Relaxed structures: P-4m2 CdZnTe2(100) [zincblende (110)] on F-43m CdTe(100)

3 cells of CdZnTe2(100) on 4 of CdTe(100), with [001] along [001]; the film is strained by +2.3% and −1.8% in the plane and −0.5% along its normal. The learned potential PET-MAD placed the film on the substrate, for up to three pairs of terminations. DFT then relaxed up to 6 Å on each side of the interface, with the rest of the substrate held and the rest of the film rigid, and the same atoms of each slab alone.

The interface (43 Cd, 58 Te and 15 Zn atoms), relaxed in r2SCAN+rVV10:
116
Lattice="4.6152 4.6152 0 -9.2304 9.2304 0 0 0 56" pbc="T T F"
Cd 2.305 2.304 6.644
Cd -2.311 6.919 6.644
Te -0.323 2.311 6.68
Te -4.938 6.926 6.68
Te 0.319 6.923 6.676
Te -4.296 11.539 6.676
Cd 0 0.001 8.356
Cd -4.615 4.616 8.356
Cd 0 4.618 8.36
Cd -4.615 9.233 8.36
Te -2.309 4.63 10.006
Te 2.308 4.602 10.006
Te -6.925 9.245 10.006
Te -2.307 9.217 10.006
Cd -2.308 2.308 11.631
Cd 2.308 2.308 11.631
Cd -6.923 6.923 11.631
Cd -2.308 6.923 11.631
Te 0 2.308 13.263
Te -4.615 6.923 13.263
Te 0 6.923 13.263
Te -4.615 11.538 13.263
Cd 0 0 14.895
Cd -4.615 4.615 14.895
Cd 0 4.615 14.895
Cd -4.615 9.23 14.895
Te -2.308 4.615 16.527
Te 2.308 4.615 16.527
Te -6.923 9.23 16.527
Te -2.308 9.23 16.527
Cd -2.308 2.308 18.158
Cd 2.308 2.308 18.158
Cd -6.923 6.923 18.158
Cd -2.308 6.923 18.158
Te 0 2.308 19.79
Te -4.615 6.923 19.79
Te 0 6.923 19.79
Te -4.615 11.538 19.79
Cd 0 0 21.422
Cd -4.615 4.615 21.422
Cd 0 4.615 21.422
Cd -4.615 9.23 21.422
Te 2.293 4.545 22.991
Te -6.899 9.184 23.027
Te -2.296 4.622 23.059
Te -2.324 9.192 23.103
Cd -2.204 2.233 24.58
Cd 2.14 2.243 24.636
Cd -6.822 6.903 24.706
Cd -2.255 6.867 24.774
Te -4.671 11.934 26.036
Te 0.148 7.162 26.159
Te -0.02 2.015 26.46
Te -4.683 6.867 26.627
Cd 0.405 4.634 27.131
Cd -4.54 9.505 27.367
Cd -4.542 13.459 28.643
Cd -5.685 5.835 29.23
Te 2.036 4.695 29.443
Te -1.291 7.673 29.402
Te -3.885 10.871 29.704
Cd 1.356 7.333 29.924
Te -7.867 10.116 31.191
Zn 0.99 3.458 31.549
Te -1.594 4.181 31.537
Te -4.748 7.145 31.542
Zn -5.278 9.738 31.643
Zn -2.146 6.846 31.689
Cd -8.994 9.045 33.581
Te 2.017 4.602 33.718
Cd 1.779 7.411 33.683
Cd -1.426 10.527 33.711
Te -1.016 7.759 33.841
Te -4.21 10.832 33.789
Zn 0.92 3.569 35.923
Te -1.686 4.04 35.923
Zn -2.157 6.646 35.923
Te -4.763 7.117 35.923
Zn -5.234 9.723 35.923
Te -7.84 10.194 35.923
Te 1.968 4.619 38.127
Cd 1.688 7.419 38.127
Te -1.109 7.696 38.127
Cd -1.389 10.496 38.127
Te -4.186 10.773 38.127
Cd -4.465 13.573 38.127
Zn 0.92 3.569 40.33
Te -1.686 4.04 40.33
Zn -2.157 6.646 40.33
Te -4.763 7.117 40.33
Zn -5.234 9.723 40.33
Te -7.84 10.194 40.33
Te 1.968 4.619 42.534
Cd 1.688 7.419 42.534
Te -1.109 7.696 42.534
Cd -1.389 10.496 42.534
Te -4.186 10.773 42.534
Cd -4.465 13.573 42.534
Zn 0.92 3.569 44.737
Te -1.686 4.04 44.737
Zn -2.157 6.646 44.737
Te -4.763 7.117 44.737
Zn -5.234 9.723 44.737
Te -7.84 10.194 44.737
Te 2.015 4.67 46.876
Te -1.061 7.747 46.876
Te -4.138 10.823 46.876
Cd -2.865 2.866 47.052
Cd -5.942 5.943 47.052
Cd -9.019 9.02 47.052
Zn 0.624 3.274 48.559
Zn -2.453 6.351 48.559
Zn -5.53 9.428 48.559
Te -1.731 3.996 49.367
Te -4.808 7.072 49.367
Te -7.885 10.149 49.367

The strained slab of P-4m2 CdZnTe2(100) [zincblende (110)] alone (15 Cd, 30 Te and 15 Zn atoms), relaxed in r2SCAN+rVV10:
60
Lattice="4.6152 4.6152 0 -9.2304 9.2304 0 0 0 33.6" pbc="T T F"
Te 1.835 4.485 6.709
Te -1.243 7.56 6.71
Te -4.318 10.637 6.711
Cd 1.354 7.083 7.454
Cd -1.723 10.156 7.458
Cd -4.803 13.231 7.463
Zn 0.933 3.579 8.983
Zn -2.142 6.655 8.985
Zn -5.219 9.729 8.985
Te -1.683 4.04 9.07
Te -4.759 7.116 9.071
Te -7.836 10.194 9.066
Te 1.966 4.611 11.231
Te -1.111 7.69 11.232
Te -4.188 10.767 11.231
Cd 1.691 7.413 11.283
Cd -1.387 10.49 11.284
Cd -4.462 13.57 11.28
Zn 0.936 3.579 13.447
Te -1.67 4.05 13.448
Zn -2.141 6.656 13.447
Te -4.746 7.127 13.448
Zn -5.218 9.732 13.447
Te -7.823 10.204 13.448
Te 1.984 4.629 15.651
Cd 1.704 7.429 15.651
Te -1.093 7.706 15.651
Cd -1.372 10.506 15.651
Te -4.169 10.783 15.651
Cd -4.449 13.582 15.651
Zn 0.936 3.579 17.854
Te -1.67 4.05 17.855
Zn -2.141 6.656 17.854
Te -4.746 7.127 17.855
Zn -5.218 9.732 17.854
Te -7.823 10.204 17.855
Te 1.984 4.629 20.058
Cd 1.704 7.429 20.058
Te -1.093 7.706 20.058
Cd -1.372 10.506 20.058
Te -4.169 10.783 20.058
Cd -4.449 13.582 20.058
Zn 0.936 3.579 22.262
Te -1.67 4.05 22.262
Zn -2.141 6.656 22.262
Te -4.746 7.127 22.262
Zn -5.218 9.732 22.262
Te -7.823 10.204 22.262
Te 2.032 4.679 24.4
Te -1.045 7.756 24.4
Te -4.122 10.833 24.4
Cd -2.849 2.876 24.576
Cd -5.926 5.953 24.576
Cd -9.002 9.03 24.576
Zn 0.64 3.284 26.083
Zn -2.437 6.361 26.083
Zn -5.514 9.438 26.083
Te -1.715 4.005 26.891
Te -4.792 7.082 26.891
Te -7.868 10.159 26.891

The interface (43 Cd, 58 Te and 15 Zn atoms), relaxed in r2SCAN+rVV10:
116
Lattice="4.6152 4.6152 0 -9.2304 9.2304 0 0 0 57.6" pbc="T T F"
Te -0.024 2.299 6.576
Te -4.64 6.915 6.576
Cd 0.002 0.595 8.647
Cd 0.013 4.02 8.637
Cd -4.614 5.21 8.647
Cd -4.602 8.635 8.637
Te -2.304 4.622 10.161
Te 2.309 4.622 10.172
Te -6.919 9.237 10.161
Te -2.306 9.238 10.172
Cd -2.283 6.926 11.816
Cd 2.286 6.935 11.818
Cd -6.899 11.541 11.816
Cd -2.329 11.551 11.818
Te 0 2.308 13.438
Te -4.615 6.923 13.438
Te 0 6.923 13.438
Te -4.615 11.538 13.438
Cd 0 0 15.07
Cd -4.615 4.615 15.07
Cd 0 4.615 15.07
Cd -4.615 9.23 15.07
Te -2.308 4.615 16.702
Te 2.308 4.615 16.702
Te -6.923 9.23 16.702
Te -2.308 9.23 16.702
Cd -2.308 2.308 18.333
Cd 2.308 2.308 18.333
Cd -6.923 6.923 18.333
Cd -2.308 6.923 18.333
Te 0 2.308 19.965
Te -4.615 6.923 19.965
Te 0 6.923 19.965
Te -4.615 11.538 19.965
Cd 0 0 21.597
Cd -4.615 4.615 21.597
Cd 0 4.615 21.597
Cd -4.615 9.23 21.597
Te -2.308 4.615 23.229
Te 2.308 4.615 23.229
Te -6.923 9.23 23.229
Te -2.308 9.23 23.229
Cd 2.255 2.309 24.781
Cd 1.997 6.93 24.811
Cd -6.752 6.91 24.884
Cd -2.291 6.959 24.949
Te -0.11 2.547 26.226
Te -4.627 11.264 26.34
Te -0.071 6.597 26.618
Te -4.607 7.015 26.777
Cd -9.034 9.219 27.162
Cd -3.935 4.39 27.683
Cd -4.894 9.382 28.499
Cd 0.531 3.277 28.971
Te -7.563 9.856 29.405
Te -1.936 4.383 29.565
Te -0.939 7.669 30.833
Te 2.24 4.642 30.862
Te -3.852 10.616 30.918
Zn 1.645 7.262 31.185
Zn -4.426 13.212 31.197
Zn -1.42 9.987 31.698
Cd 1.009 3.367 33.104
Cd -1.97 6.386 33.11
Cd -5.218 9.54 33.184
Te -8.006 9.757 33.343
Te -1.792 3.59 33.384
Te -4.781 6.768 33.416
Te 2.204 4.52 35.422
Te -0.849 7.612 35.437
Te -3.93 10.702 35.432
Zn 1.758 7.137 35.533
Zn -1.316 10.213 35.522
Zn -4.419 13.308 35.533
Cd 1.007 3.325 37.684
Te -1.79 3.602 37.684
Cd -2.07 6.402 37.684
Te -4.867 6.679 37.684
Cd -5.146 9.479 37.684
Te -7.944 9.756 37.684
Te 2.248 4.562 39.887
Zn 1.777 7.167 39.887
Te -0.829 7.638 39.887
Zn -1.3 10.244 39.887
Te -3.905 10.715 39.887
Zn -4.376 13.321 39.887
Cd 1.007 3.325 42.091
Te -1.79 3.602 42.091
Cd -2.07 6.402 42.091
Te -4.867 6.679 42.091
Cd -5.146 9.479 42.091
Te -7.944 9.756 42.091
Te 2.248 4.562 44.294
Zn 1.777 7.167 44.294
Te -0.829 7.638 44.294
Zn -1.3 10.244 44.294
Te -3.905 10.715 44.294
Zn -4.376 13.321 44.294
Cd 1.007 3.325 46.498
Te -1.79 3.602 46.498
Cd -2.07 6.402 46.498
Te -4.867 6.679 46.498
Cd -5.146 9.479 46.498
Te -7.944 9.756 46.498
Te 2.261 4.576 48.69
Te -0.816 7.653 48.69
Te -3.893 10.729 48.69
Zn 1.805 7.195 48.752
Zn -1.272 10.271 48.752
Zn -4.349 13.348 48.752
Cd 0.681 2.999 50.301
Cd -2.396 6.076 50.301
Cd -5.473 9.153 50.301
Te -1.917 3.477 51.036
Te -4.994 6.554 51.036
Te -8.071 9.631 51.036

The strained slab of P-4m2 CdZnTe2(100) [zincblende (110)] alone (15 Cd, 30 Te and 15 Zn atoms), relaxed in r2SCAN+rVV10:
60
Lattice="4.6152 4.6152 0 -9.2304 9.2304 0 0 0 33.6" pbc="T T F"
Te 2.19 4.497 6.706
Te -0.887 7.574 6.704
Te -3.967 10.647 6.707
Zn 1.463 6.848 7.53
Zn -1.615 9.924 7.529
Zn -4.691 12.998 7.53
Cd 1.035 3.347 8.996
Cd -2.042 6.425 8.995
Cd -5.119 9.5 8.998
Te -1.767 3.622 9.223
Te -4.845 6.697 9.222
Te -7.923 9.774 9.222
Te 2.227 4.535 11.306
Te -0.849 7.612 11.307
Te -3.925 10.688 11.307
Zn 1.761 7.144 11.388
Zn -1.315 10.22 11.388
Zn -4.393 13.297 11.388
Cd 1.015 3.326 13.544
Te -1.782 3.603 13.544
Cd -2.062 6.403 13.544
Te -4.859 6.68 13.544
Cd -5.139 9.48 13.544
Te -7.936 9.757 13.544
Te 2.256 4.563 15.748
Zn 1.785 7.168 15.747
Te -0.821 7.639 15.748
Zn -1.292 10.245 15.747
Te -3.898 10.716 15.748
Zn -4.369 13.322 15.747
Cd 1.015 3.326 17.951
Te -1.782 3.603 17.951
Cd -2.062 6.403 17.951
Te -4.859 6.68 17.951
Cd -5.139 9.48 17.951
Te -7.936 9.757 17.951
Te 2.256 4.563 20.155
Zn 1.785 7.168 20.154
Te -0.821 7.639 20.155
Zn -1.292 10.245 20.154
Te -3.898 10.716 20.155
Zn -4.369 13.322 20.154
Cd 1.015 3.326 22.358
Te -1.782 3.603 22.358
Cd -2.062 6.403 22.358
Te -4.859 6.68 22.358
Cd -5.139 9.48 22.358
Te -7.936 9.757 22.358
Te 2.269 4.577 24.55
Zn 1.813 7.196 24.612
Te -0.808 7.654 24.55
Zn -1.264 10.273 24.612
Te -3.885 10.731 24.55
Zn -4.341 13.349 24.612
Cd 0.688 3 26.161
Cd -2.388 6.077 26.161
Cd -5.465 9.154 26.161
Te -1.909 3.478 26.896
Te -4.986 6.555 26.896
Te -8.063 9.632 26.896

The interface (43 Cd, 58 Te and 15 Zn atoms), relaxed in r2SCAN+rVV10:
116
Lattice="4.6152 4.6152 0 -9.2304 9.2304 0 0 0 57.6" pbc="T T F"
Te -0.323 2.311 7.232
Cd 2.305 2.304 7.196
Te -4.938 6.926 7.232
Cd -2.311 6.919 7.196
Te 0.319 6.923 7.228
Te -4.296 11.539 7.228
Cd 0 0.001 8.908
Cd -4.615 4.616 8.908
Cd 0 4.618 8.912
Cd -4.615 9.233 8.912
Te -2.309 4.63 10.559
Te 2.308 4.602 10.559
Te -6.925 9.245 10.559
Te -2.307 9.217 10.559
Cd -2.308 2.308 12.184
Cd 2.308 2.308 12.184
Cd -6.923 6.923 12.184
Cd -2.308 6.923 12.184
Te 0 2.308 13.816
Te -4.615 6.923 13.816
Te 0 6.923 13.816
Te -4.615 11.538 13.816
Cd 0 0 15.447
Cd -4.615 4.615 15.447
Cd 0 4.615 15.447
Cd -4.615 9.23 15.447
Te -2.308 4.615 17.079
Te 2.308 4.615 17.079
Te -6.923 9.23 17.079
Te -2.308 9.23 17.079
Cd -2.308 2.308 18.711
Cd 2.308 2.308 18.711
Cd -6.923 6.923 18.711
Cd -2.308 6.923 18.711
Te 0 2.308 20.343
Te -4.615 6.923 20.343
Te 0 6.923 20.343
Te -4.615 11.538 20.343
Cd 0 0 21.974
Cd -4.615 4.615 21.974
Cd 0 4.615 21.974
Cd -4.615 9.23 21.974
Te -2.286 4.588 23.586
Te 2.295 4.58 23.63
Te -2.328 9.206 23.572
Te -6.909 9.27 23.615
Cd -2.269 2.285 25.238
Cd -6.885 6.917 25.164
Cd -2.337 6.895 25.205
Cd 2.29 2.303 25.343
Te -0.011 7.323 26.82
Te -4.637 6.534 26.879
Te -4.527 11.809 26.896
Te -0.036 2.043 27.027
Cd -4.469 9.165 27.201
Cd -0.105 4.696 27.271
Te -3.238 8.778 30.211
Te -6.415 11.714 30.22
Te -0.24 5.516 30.355
Zn -0.87 7.974 30.901
Zn -4.013 11.141 30.98
Zn 2.161 4.825 31.058
Cd -4.438 7.544 32.441
Cd -7.52 10.636 32.537
Cd -1.407 4.385 32.629
Te -4.194 4.731 32.695
Te -7.236 7.83 32.73
Te -1.1 1.6 32.762
Te -3.276 8.696 34.801
Te -6.321 11.778 34.849
Zn 2.422 5.144 34.922
Te -0.182 5.648 34.855
Zn -0.662 8.265 34.884
Zn -3.704 11.315 34.888
Te -1.12 1.616 37.068
Cd -1.4 4.416 37.068
Te -4.197 4.693 37.068
Cd -4.476 7.493 37.068
Te -7.273 7.77 37.068
Cd -7.553 10.57 37.068
Zn 2.447 5.181 39.271
Te -0.159 5.652 39.272
Zn -0.63 8.258 39.271
Te -3.235 8.729 39.272
Zn -3.706 11.335 39.271
Te -6.312 11.806 39.272
Te -1.12 1.616 41.475
Cd -1.4 4.416 41.475
Te -4.197 4.693 41.475
Cd -4.476 7.493 41.475
Te -7.273 7.77 41.475
Cd -7.553 10.57 41.475
Zn 2.447 5.181 43.678
Te -0.159 5.652 43.679
Zn -0.63 8.258 43.678
Te -3.235 8.729 43.679
Zn -3.706 11.335 43.678
Te -6.312 11.806 43.679
Te -1.12 1.616 45.882
Cd -1.4 4.416 45.882
Te -4.197 4.693 45.882
Cd -4.476 7.493 45.882
Te -7.273 7.77 45.882
Cd -7.553 10.57 45.882
Zn 2.475 5.209 48.136
Te -0.146 5.667 48.074
Zn -0.602 8.286 48.136
Te -3.223 8.743 48.074
Zn -3.679 11.362 48.136
Te -6.299 11.82 48.074
Cd -1.726 4.09 49.685
Cd -4.803 7.167 49.685
Cd -7.88 10.244 49.685
Te -1.247 1.491 50.42
Te -4.324 4.568 50.42
Te -7.401 7.645 50.42
